Relaxed crystal structures

W3Ni (Cmmm), relaxed in r2SCAN:
{"group": "Cmmm", "cell": {"a": 3.23, "b": 4.293, "c": 8.418}, "sites": [["W", "2a", 0, 0, 0], ["W", "4l", 0, 0.5, 0.2676], ["Ni", "2d", 0, 0, 0.5]]}

W3Ni (Pm-3n), relaxed in r2SCAN:
{"group": "Pm-3n", "cell": {"a": 4.888}, "sites": [["Ni", "2a", 0, 0, 0], ["W", "6c", 0.25, 0, 0.5]]}

W3Ni (P21/m), relaxed in r2SCAN:
{"group": "P2_1/m", "cell": {"a": 4.48, "b": 4.419, "c": 58.733, "beta": 90.01}, "sites": [["Ni", "2e", 0.3415, 0.25, -0.0002], ["W", "2e", 0.8482, 0.25, 0.021], ["Ni", "2e", 0.3412, 0.25, 0.0419], ["Ni", "2e", 0.8394, 0.25, 0.0621], ["Ni", "2e", 0.3383, 0.25, 0.0833], ["W", "2e", 0.8395, 0.25, 0.1037], ["Ni", "2e", 0.3207, 0.25, 0.125], ["W", "2e", 0.781, 0.25, 0.1486], ["W", "2e", 0.2539, 0.25, 0.1747], ["W", "2e", 0.751, 0.25, 0.2017], ["W", "2e", 0.2486, 0.25, 0.2289], ["W", "2e", 0.7499, 0.25, 0.2559], ["W", "2e", 0.2492, 0.25, 0.2831], ["W", "2e", 0.75, 0.25, 0.3102], ["W", "2e", 0.2495, 0.25, 0.3374], ["W", "2e", 0.7499, 0.25, 0.3644], ["W", "2e", 0.2497, 0.25, 0.3916], ["W", "2e", 0.75, 0.25, 0.4186], ["W", "2e", 0.2499, 0.25, 0.4458], ["W", "2e", 0.75, 0.25, 0.4729], ["W", "2e", 0.25, 0.25, 0.5], ["W", "2e", 0.75, 0.25, 0.5271], ["W", "2e", 0.2501, 0.25, 0.5542], ["W", "2e", 0.75, 0.25, 0.5814], ["W", "2e", 0.2503, 0.25, 0.6084], ["W", "2e", 0.7501, 0.25, 0.6356], ["W", "2e", 0.2505, 0.25, 0.6626], ["W", "2e", 0.7499, 0.25, 0.6899], ["W", "2e", 0.2509, 0.25, 0.7168], ["W", "2e", 0.7505, 0.25, 0.7442], ["W", "2e", 0.251, 0.25, 0.7711], ["W", "2e", 0.7513, 0.25, 0.7984], ["W", "2e", 0.2577, 0.25, 0.8253], ["W", "2e", 0.7784, 0.25, 0.8524], ["Ni", "2e", 0.3229, 0.25, 0.8753], ["Ni", "2e", 0.8333, 0.25, 0.8957], ["Ni", "2e", 0.3396, 0.25, 0.9165], ["W", "2e", 0.8469, 0.25, 0.9375], ["Ni", "2e", 0.3408, 0.25, 0.9585], ["Ni", "2e", 0.838, 0.25, 0.9791]]}

W3Ni (P-1), relaxed in r2SCAN:
{"group": "P-1", "cell": {"a": 4.47, "b": 4.452, "c": 67.598, "alpha": 90.23, "beta": 89.64, "gamma": 120.15}, "sites": [["W", "2i", 0.1734, 0.0001, 0.0158], ["Ni", "2i", 0.5042, 0.6617, 0.0157], ["Ni", "2i", 0.8426, 0.3382, 0.0156], ["W", "2i", 0.5188, 0.001, 0.0471], ["Ni", "2i", 0.8482, 0.6615, 0.047], ["Ni", "2i", 0.1871, 0.339, 0.0471], ["W", "2i", 0.8668, -0.002, 0.0787], ["Ni", "2i", 0.1899, 0.6635, 0.078], ["Ni", "2i", 0.5299, 0.3353, 0.0784], ["W", "2i", 0.2199, 0.008, 0.1115], ["Ni", "2i", 0.5108, 0.6662, 0.1077], ["Ni", "2i", 0.8692, 0.3279, 0.1088], ["W", "2i", 0.4889, -0.0207, 0.1504], ["Ni", "2i", 0.7752, 0.6271, 0.1351], ["Ni", "2i", 0.1336, 0.3076, 0.1425], ["W", "2i", 0.8636, 0.6622, 0.1684], ["W", "2i", 0.1944, 0.3295, 0.1805], ["W", "2i", 0.5289, -0.0031, 0.1937], ["W", "2i", 0.859, 0.6626, 0.2079], ["W", "2i", 0.1916, 0.3298, 0.2214], ["W", "2i", 0.5237, -0.0036, 0.2348], ["W", "2i", 0.8556, 0.6632, 0.2485], ["W", "2i", 0.1876, 0.33, 0.2621], ["W", "2i", 0.5195, -0.0033, 0.2756], ["W", "2i", 0.8518, 0.6635, 0.2892], ["W", "2i", 0.1836, 0.3304, 0.3028], ["W", "2i", 0.516, -0.0027, 0.3165], ["W", "2i", 0.8478, 0.664, 0.3301], ["W", "2i", 0.1803, 0.331, 0.3436], ["W", "2i", 0.5122, -0.0022, 0.3572], ["W", "2i", 0.8446, 0.6648, 0.3708], ["W", "2i", 0.1766, 0.3315, 0.3844], ["W", "2i", 0.5089, -0.0015, 0.398], ["W", "2i", 0.841, 0.6653, 0.4116], ["W", "2i", 0.1732, 0.3323, 0.4252], ["W", "2i", 0.5054, -0.0009, 0.4388], ["W", "2i", 0.8375, 0.666, 0.4524], ["W", "2i", 0.1697, 0.3328, 0.466], ["W", "2i", 0.5018, -0.0003, 0.4796], ["W", "2i", 0.834, 0.6665, 0.4932]]}

W3Ni (Pbcm), relaxed in r2SCAN:
{"group": "Pbcm", "cell": {"a": 58.799, "b": 4.48, "c": 4.413}, "sites": [["Ni", "4d", 0.0102, 0.0758, 0.25], ["W", "4d", 0.0322, 0.5566, 0.25], ["Ni", "4d", 0.0541, 0.0747, 0.25], ["Ni", "4d", 0.0745, 0.5738, 0.25], ["W", "4d", 0.0967, 0.0507, 0.25], ["Ni", "4d", 0.1185, 0.5593, 0.25], ["Ni", "4d", 0.1394, 0.0374, 0.25], ["W", "4d", 0.1614, 0.512, 0.25], ["W", "4d", 0.1882, 0.0019, 0.25], ["W", "4d", 0.2153, 0.5002, 0.25], ["W", "4d", 0.2425, 0, 0.25], ["W", "4d", 0.2694, 0.5, 0.25], ["W", "4d", 0.2968, 0.0001, 0.25], ["W", "4d", 0.3237, 0.5, 0.25], ["W", "4d", 0.351, 0, 0.25], ["W", "4d", 0.378, 0.5, 0.25], ["W", "4d", 0.4052, 0, 0.25], ["W", "4d", 0.4322, 0.5, 0.25], ["W", "4d", 0.4594, 0, 0.25], ["W", "4d", 0.4864, 0.5, 0.25]]}

W3Ni (P4/nmm), relaxed in r2SCAN:
{"group": "P4/nmm", "origin": 2, "cell": {"a": 3.149, "c": 11.744}, "sites": [["W", "2c", 0.25, 0.25, 0.0682], ["W", "2c", 0.25, 0.25, 0.3385], ["W", "2c", 0.25, 0.25, 0.7966], ["Ni", "2c", 0.25, 0.25, 0.5528]]}

W3Ni (P4/mmm), relaxed in r2SCAN:
{"group": "P4/mmm", "cell": {"a": 3.145, "c": 117.681}, "sites": [["W", "1a", 0, 0, 0], ["Ni", "2h", 0.5, 0.5, 0.011], ["Ni", "2g", 0, 0, 0.0213], ["W", "2h", 0.5, 0.5, 0.0323], ["Ni", "2g", 0, 0, 0.0433], ["Ni", "2h", 0.5, 0.5, 0.0536], ["W", "2g", 0, 0, 0.0647], ["Ni", "2h", 0.5, 0.5, 0.0757], ["Ni", "2g", 0, 0, 0.086], ["W", "2h", 0.5, 0.5, 0.097], ["Ni", "2g", 0, 0, 0.108], ["Ni", "2h", 0.5, 0.5, 0.1183], ["W", "2g", 0, 0, 0.1294], ["Ni", "2h", 0.5, 0.5, 0.1403], ["Ni", "2g", 0, 0, 0.1506], ["W", "2h", 0.5, 0.5, 0.1617], ["W", "2g", 0, 0, 0.175], ["W", "2h", 0.5, 0.5, 0.1886], ["W", "2g", 0, 0, 0.2022], ["W", "2h", 0.5, 0.5, 0.2156], ["W", "2g", 0, 0, 0.2293], ["W", "2h", 0.5, 0.5, 0.2427], ["W", "2g", 0, 0, 0.2564], ["W", "2h", 0.5, 0.5, 0.2698], ["W", "2g", 0, 0, 0.2834], ["W", "2h", 0.5, 0.5, 0.2969], ["W", "2g", 0, 0, 0.3105], ["W", "2h", 0.5, 0.5, 0.324], ["W", "2g", 0, 0, 0.3375], ["W", "2h", 0.5, 0.5, 0.3511], ["W", "2g", 0, 0, 0.3646], ["W", "2h", 0.5, 0.5, 0.3782], ["W", "2g", 0, 0, 0.3917], ["W", "2h", 0.5, 0.5, 0.4052], ["W", "2g", 0, 0, 0.4188], ["W", "2h", 0.5, 0.5, 0.4323], ["W", "2g", 0, 0, 0.4458], ["W", "2h", 0.5, 0.5, 0.4594], ["W", "2g", 0, 0, 0.4729], ["W", "2h", 0.5, 0.5, 0.4865], ["W", "1b", 0, 0, 0.5]]}

W3Ni (P21/m), relaxed in r2SCAN:
{"group": "P2_1/m", "cell": {"a": 4.469, "b": 4.421, "c": 53.036, "beta": 90.12}, "sites": [["Ni", "2e", 0.3389, 0.25, 0], ["W", "2e", 0.8461, 0.25, 0.024], ["Ni", "2e", 0.3381, 0.25, 0.0461], ["Ni", "2e", 0.8282, 0.25, 0.0697], ["Ni", "2e", 0.3169, 0.25, 0.0926], ["Ni", "2e", 0.782, 0.25, 0.116], ["W", "2e", 0.2535, 0.25, 0.1395], ["W", "2e", 0.7439, 0.25, 0.1695], ["W", "2e", 0.2425, 0.25, 0.1994], ["W", "2e", 0.7431, 0.25, 0.2297], ["W", "2e", 0.2438, 0.25, 0.2594], ["W", "2e", 0.7447, 0.25, 0.2898], ["W", "2e", 0.2454, 0.25, 0.3196], ["W", "2e", 0.7462, 0.25, 0.3498], ["W", "2e", 0.2469, 0.25, 0.3797], ["W", "2e", 0.7478, 0.25, 0.4099], ["W", "2e", 0.2485, 0.25, 0.4399], ["W", "2e", 0.7492, 0.25, 0.47], ["W", "2e", 0.25, 0.25, 0.5], ["W", "2e", 0.7508, 0.25, 0.5301], ["W", "2e", 0.2515, 0.25, 0.5601], ["W", "2e", 0.7523, 0.25, 0.5901], ["W", "2e", 0.2531, 0.25, 0.6203], ["W", "2e", 0.7538, 0.25, 0.6502], ["W", "2e", 0.2545, 0.25, 0.6804], ["W", "2e", 0.7554, 0.25, 0.7103], ["W", "2e", 0.2563, 0.25, 0.7406], ["W", "2e", 0.7569, 0.25, 0.7704], ["W", "2e", 0.258, 0.25, 0.8006], ["W", "2e", 0.7604, 0.25, 0.8306], ["W", "2e", 0.2733, 0.25, 0.8605], ["Ni", "2e", 0.7999, 0.25, 0.8843], ["Ni", "2e", 0.325, 0.25, 0.9077], ["W", "2e", 0.8377, 0.25, 0.9308], ["Ni", "2e", 0.3377, 0.25, 0.9545], ["Ni", "2e", 0.8361, 0.25, 0.9773]]}

W3Ni (P-1), relaxed in r2SCAN:
{"group": "P-1", "cell": {"a": 4.471, "b": 4.463, "c": 67.461, "alpha": 90.7, "beta": 89.67, "gamma": 120.28}, "sites": [["W", "1a", 0, 0, 0], ["Ni", "2i", 0.3311, 0.6616, 0], ["W", "2i", 0.3495, 0.0043, 0.0315], ["Ni", "2i", 0.6799, 0.6656, 0.0314], ["Ni", "2i", 0.018, 0.3424, 0.0314], ["W", "2i", 0.6956, 0.0094, 0.0629], ["Ni", "2i", 0.0244, 0.6716, 0.0628], ["Ni", "2i", 0.3637, 0.3472, 0.0628], ["W", "2i", 0.0524, 0.0146, 0.0949], ["Ni", "2i", 0.3694, 0.6787, 0.0936], ["Ni", "2i", 0.706, 0.3476, 0.0937], ["W", "2i", 0.3851, 0.0018, 0.1292], ["Ni", "2i", 0.683, 0.6752, 0.123], ["Ni", "2i", 0.0315, 0.349, 0.1238], ["Ni", "2i", 0.8493, 0.5809, 0.1526], ["W", "2i", 0.1684, 0.2709, 0.1589], ["W", "2i", 0.4991, -0.0624, 0.1725], ["W", "2i", 0.8299, 0.6102, 0.1877], ["W", "2i", 0.165, 0.2775, 0.2004], ["W", "2i", 0.4978, -0.0523, 0.214], ["W", "2i", 0.8312, 0.6166, 0.2279], ["W", "2i", 0.1646, 0.2858, 0.2413], ["W", "2i", 0.498, -0.0452, 0.255], ["W", "2i", 0.8316, 0.6239, 0.2684], ["W", "2i", 0.1648, 0.2931, 0.2823], ["W", "2i", 0.4983, -0.0378, 0.2957], ["W", "2i", 0.8317, 0.6314, 0.3095], ["W", "2i", 0.1652, 0.3005, 0.323], ["W", "2i", 0.4986, -0.0303, 0.3367], ["W", "2i", 0.8321, 0.6389, 0.3502], ["W", "2i", 0.1655, 0.3081, 0.3639], ["W", "2i", 0.4989, -0.0228, 0.3775], ["W", "2i", 0.8324, 0.6465, 0.3911], ["W", "2i", 0.1658, 0.3157, 0.4047], ["W", "2i", 0.4993, -0.0151, 0.4183], ["W", "2i", 0.8327, 0.6541, 0.4319], ["W", "2i", 0.1662, 0.3233, 0.4456], ["W", "2i", 0.4996, -0.0076, 0.4592], ["W", "2i", 0.8331, 0.6616, 0.4728], ["W", "2i", 0.1665, 0.3308, 0.4864], ["W", "1f", 0.5, 0, 0.5]]}

W3Ni (Ibam), relaxed in r2SCAN:
{"group": "Ibam", "cell": {"a": 4.473, "b": 70.559, "c": 4.422}, "sites": [["W", "8j", 0.2006, 0.2231, 0], ["W", "8j", 0.2382, 0.3309, 0], ["W", "8j", 0.248, 0.1468, 0], ["W", "8j", 0.25, 0.0112, 0], ["W", "8j", 0.2499, 0.0564, 0], ["W", "8j", 0.2499, 0.1015, 0], ["W", "8j", 0.2499, 0.3758, 0], ["W", "8j", 0.25, 0.4208, 0], ["W", "8j", 0.25, 0.466, 0], ["Ni", "8j", 0.1781, 0.2585, 0], ["Ni", "8j", 0.1917, 0.2951, 0], ["Ni", "8j", 0.2132, 0.1875, 0]]}
